Relaxed structures: P63/m Si3N4(10-10) on F-43m SiGe(110)

2 cells of Si3N4(10-10) on 2 of SiGe(110), with [0001] along [001]; the film is strained by +2.9% and −4.7% in the plane and +0.0% along its normal. The learned potential PET-MAD placed the film on the substrate, for up to three pairs of terminations. DFT then relaxed up to 6 Å on each side of the interface, with the rest of the substrate held and the rest of the film rigid, and the same atoms of each slab alone.

The interface (24 Ge, 4 H, 48 N and 60 Si atoms), relaxed in r2SCAN+rVV10:
136
Lattice="0 5.5305 0 -7.8213 0 0 0 0 56" pbc="T T F"
H -5.859 3.64 6.54
H -1.949 3.64 6.54
H -7.807 0.519 6.57
H -3.897 0.519 6.57
Si -7.814 1.399 7.777
Si -3.903 1.399 7.777
Ge -5.858 2.748 7.793
Ge -1.948 2.748 7.793
Ge -7.814 0.002 9.713
Ge -3.903 0.002 9.713
Si -5.86 4.153 9.712
Si -1.95 4.153 9.712
Si -7.819 1.384 11.665
Si -3.908 1.384 11.665
Ge -5.862 2.767 11.667
Ge -1.952 2.767 11.667
Ge -3.911 0 13.621
Ge 0 0 13.621
Si -5.866 4.148 13.621
Si -1.955 4.148 13.621
Si -3.911 1.383 15.576
Si 0 1.383 15.576
Ge -5.866 2.765 15.576
Ge -1.955 2.765 15.576
Ge -3.911 0 17.532
Ge 0 0 17.532
Si -5.866 4.148 17.532
Si -1.955 4.148 17.532
Si -3.911 1.383 19.487
Si 0 1.383 19.487
Ge -5.866 2.765 19.487
Ge -1.955 2.765 19.487
Ge -3.911 0 21.442
Ge 0 0 21.442
Si -5.866 4.148 21.442
Si -1.955 4.148 21.442
Si -3.911 1.383 23.397
Si 0 1.383 23.397
Ge -5.866 2.765 23.397
Ge -1.955 2.765 23.397
Ge -7.778 5.504 25.293
Ge -3.949 0.033 25.429
Si -5.854 4.109 25.369
Si -1.942 4.156 25.362
Ge -1.893 2.598 27.194
Si -7.706 1.246 27.295
Si -3.947 1.468 27.44
Ge -6.014 2.956 27.482
Ge -7.353 4.945 28.866
Si -1.819 3.914 29.128
Ge -3.448 0.194 29.451
Si -5.747 0.071 30.613
Si -1.804 3.09 31.333
Si -1.89 0.329 31.455
N -5.864 1.476 31.741
N -0.9 1.688 31.766
N -5.855 4.387 31.873
N -0.951 4.477 31.909
N -3.392 2.995 32.103
N -3.358 0.232 32.365
Si -4.319 1.626 32.572
Si -4.283 4.357 32.633
Si -7.279 1.634 32.782
Si -7.305 4.414 32.852
N -7.364 0.279 33.834
N -7.326 3.006 33.809
N -4.616 1.645 34.269
N -4.59 4.373 34.309
Si -4.605 0.25 35.249
Si -4.612 3.003 35.279
Si -7.603 0.256 35.55
Si -7.6 3.011 35.541
N -0.689 1.636 36.003
N -0.688 4.395 35.987
N -3.158 0.247 36.21
N -3.161 3.007 36.225
N -6.01 0.25 36.267
N -6.02 3.01 36.276
Si -2.286 1.626 36.703
Si -2.286 4.391 36.703
Si -5.788 0.255 37.983
Si -5.788 3.02 37.983
N -2.079 1.632 38.422
N -2.079 4.397 38.422
N -4.921 1.638 38.491
N -4.921 4.403 38.491
N -7.402 0.253 38.634
N -7.402 3.018 38.634
Si -0.47 1.635 39.091
Si -0.47 4.401 39.091
Si -3.473 1.635 39.465
Si -3.473 4.401 39.465
N -3.484 0.253 40.454
N -3.484 3.018 40.454
N -0.673 1.628 40.81
N -0.673 4.393 40.81
Si -0.688 0.246 41.8
Si -0.688 3.011 41.8
Si -3.692 0.247 42.174
Si -3.692 3.013 42.174
N -4.584 1.631 42.626
N -4.584 4.396 42.626
N -7.061 0.244 42.771
N -2.082 0.254 42.842
N -7.061 3.009 42.771
N -2.082 3.019 42.842
Si -6.196 1.626 43.282
Si -6.196 4.391 43.282
Si -1.877 0.255 44.562
Si -1.877 3.02 44.562
N -5.994 1.633 45.01
N -5.994 4.399 45.01
N -1.017 1.637 45.075
N -1.017 4.402 45.075
N -3.491 0.252 45.205
N -3.491 3.017 45.205
Si -4.381 1.634 45.657
Si -4.381 4.399 45.657
Si -7.394 1.635 46.042
Si -7.394 4.4 46.042
N -7.432 0.252 47.038
N -7.432 3.017 47.038
N -4.52 1.634 47.385
N -4.52 4.399 47.385
Si -4.725 0.251 48.377
Si -4.725 3.016 48.377
Si -7.431 0.252 48.79
Si -7.431 3.017 48.79
N -0.596 1.635 49.241
N -0.596 4.4 49.241
N -3.106 0.251 49.284
Si -2.222 1.633 49.299
N -3.106 3.016 49.284
Si -2.222 4.399 49.299
N -5.945 0.257 49.465
N -5.945 3.022 49.465

The strained slab of P63/m Si3N4(10-10) alone (48 N and 36 Si atoms), relaxed in r2SCAN+rVV10:
84
Lattice="0 5.5305 0 -7.8213 0 0 0 0 30.72" pbc="T T F"
N -6.019 1.624 6.526
N -6.02 4.389 6.526
Si -1.915 0.242 6.728
N -1.027 1.624 6.673
Si -1.915 3.007 6.728
N -1.028 4.389 6.673
N -3.544 0.242 6.767
N -3.544 3.007 6.767
Si -4.55 1.625 7.194
Si -4.55 4.39 7.194
Si -7.228 1.624 7.6
Si -7.228 4.389 7.6
N -7.478 0.241 8.598
N -7.478 3.006 8.598
N -4.533 1.625 8.954
N -4.533 4.39 8.954
Si -4.58 0.242 9.945
Si -4.58 3.007 9.945
Si -7.596 0.242 10.323
Si -7.596 3.007 10.323
N -0.665 1.624 10.788
N -0.665 4.39 10.788
N -3.138 0.24 10.921
N -3.138 3.005 10.921
N -5.983 0.245 10.983
N -5.983 3.01 10.983
Si -2.277 1.622 11.431
Si -2.277 4.387 11.431
Si -5.779 0.251 12.711
Si -5.779 3.016 12.711
N -4.912 1.634 13.219
N -2.07 1.628 13.15
N -4.912 4.399 13.219
N -2.07 4.393 13.15
N -7.393 0.248 13.362
N -7.393 3.014 13.362
Si -0.462 1.631 13.819
Si -0.462 4.396 13.819
Si -3.464 1.631 14.193
Si -3.464 4.396 14.193
N -3.475 0.249 15.183
N -3.475 3.014 15.183
N -0.664 1.624 15.538
N -0.664 4.389 15.538
Si -0.679 0.242 16.528
Si -0.679 3.007 16.528
Si -3.683 0.243 16.902
Si -3.683 3.008 16.902
N -4.575 1.627 17.355
N -4.575 4.392 17.355
N -7.052 0.24 17.499
N -7.052 3.005 17.499
N -2.074 0.25 17.57
N -2.074 3.015 17.57
Si -6.187 1.622 18.01
Si -6.187 4.387 18.01
Si -1.868 0.251 19.29
Si -1.868 3.016 19.29
N -5.985 1.629 19.738
N -5.985 4.394 19.738
N -1.008 1.633 19.803
N -1.008 4.398 19.803
N -3.483 0.247 19.933
N -3.483 3.013 19.933
Si -4.372 1.63 20.385
Si -4.372 4.395 20.385
Si -7.386 1.631 20.77
Si -7.386 4.396 20.77
N -7.423 0.248 21.766
N -7.423 3.013 21.766
N -4.511 1.63 22.113
N -4.511 4.395 22.113
Si -4.716 0.247 23.105
Si -4.716 3.012 23.105
Si -7.422 0.247 23.518
Si -7.422 3.013 23.518
N -3.097 0.247 24.012
Si -2.213 1.629 24.027
N -0.588 1.631 23.969
N -3.097 3.012 24.012
Si -2.213 4.394 24.027
N -0.588 4.396 23.969
N -5.936 0.253 24.193
N -5.936 3.018 24.193
